Relaxed crystal structures

Cu2Sc2O5 (P21/m), relaxed in r2SCAN+U:
{"group": "P2_1/m", "cell": {"a": 5.679, "b": 6.522, "c": 6.054, "beta": 109.64}, "sites": [["Sc", "2e", 0.0225, 0.25, 0.5548], ["Sc", "2d", 0.5, 0, 0.5], ["Cu", "2a", 0, 0, 0], ["Cu", "2e", 0.4977, 0.25, 1.0142], ["O", "4f", 0.1148, 0.0244, 0.3369], ["O", "2e", 0.6206, 0.25, 0.3337], ["O", "2e", 0.4424, 0.25, 0.698], ["O", "2e", 0.1454, 0.25, 0.9433]]}

La4Cu4O9 (Pm), relaxed in r2SCAN+U:
{"group": "Pm", "cell": {"a": 6.625, "b": 3.871, "c": 11.619, "beta": 102.87}, "sites": [["La", "1b", 0.246, 0.5, 0.238], ["La", "1a", 0.753, 0, 0.2471], ["La", "1a", 0.2698, 0, 0.7296], ["La", "1b", 0.7846, 0.5, 0.7552], ["Cu", "1a", 0.0721, 0, -0.0014], ["Cu", "1b", 0.4295, 0.5, -0.0101], ["Cu", "1a", 0.5217, 0, 0.4952], ["Cu", "1b", 0.0038, 0.5, 0.4924], ["O", "1b", 0.1506, 0.5, 0.0098], ["O", "1a", 0.0422, 0, 0.1565], ["O", "1a", 0.9878, 0, 0.8318], ["O", "1b", 0.5575, 0.5, 0.1477], ["O", "1b", 0.4655, 0.5, 0.8369], ["O", "1a", 0.4537, 0, 0.3347], ["O", "1b", 0.95, 0.5, 0.3339], ["O", "1a", 0.5838, 0, 0.6564], ["O", "1b", 0.0656, 0.5, 0.6518]]}

Cu4Sc4O9 (P21/m), relaxed in r2SCAN+U:
{"group": "P2_1/m", "cell": {"a": 5.62, "b": 6.491, "c": 12.028, "beta": 108.47}, "sites": [["Sc", "2e", 0.017, 0.25, 0.7739], ["Sc", "2e", 0.0109, 0.25, 0.2632], ["Sc", "4f", 0.5026, 0.0002, 0.258], ["Cu", "2a", 0, 0, 0], ["Cu", "2e", 0.4936, 0.25, 0.0028], ["Cu", "2c", 0, 0, 0.5], ["Cu", "2e", 0.5242, 0.25, 0.5065], ["O", "2e", 0.1422, 0.25, 0.97], ["O", "4f", 0.1183, 0.0203, 0.1668], ["O", "2e", 0.6162, 0.25, 0.1639], ["O", "2e", 0.4301, 0.25, 0.8421], ["O", "4f", 0.8931, -0.0098, 0.3379], ["O", "2e", 0.4062, 0.25, 0.3469], ["O", "2e", 0.6244, 0.25, 0.6661]]}

NaCu3O4 (Pm-3n), relaxed in r2SCAN+U:
{"group": "Pm-3n", "cell": {"a": 5.424}, "sites": [["Na", "2a", 0, 0, 0], ["Cu", "6c", 0.25, 0, 0.5], ["O", "8e", 0.25, 0.25, 0.25]]}

CuHfO3 (P63mc), relaxed in r2SCAN+U:
{"group": "P6_3mc", "cell": {"a": 3.533, "c": 10.651}, "sites": [["Hf", "2a", 0, 0, 0.014], ["Cu", "2b", "1/3", "2/3", 0.2428], ["O", "2a", 0, 0, 0.2078], ["O", "2b", "1/3", "2/3", 0.061], ["O", "2b", "1/3", "2/3", 0.4213]]}
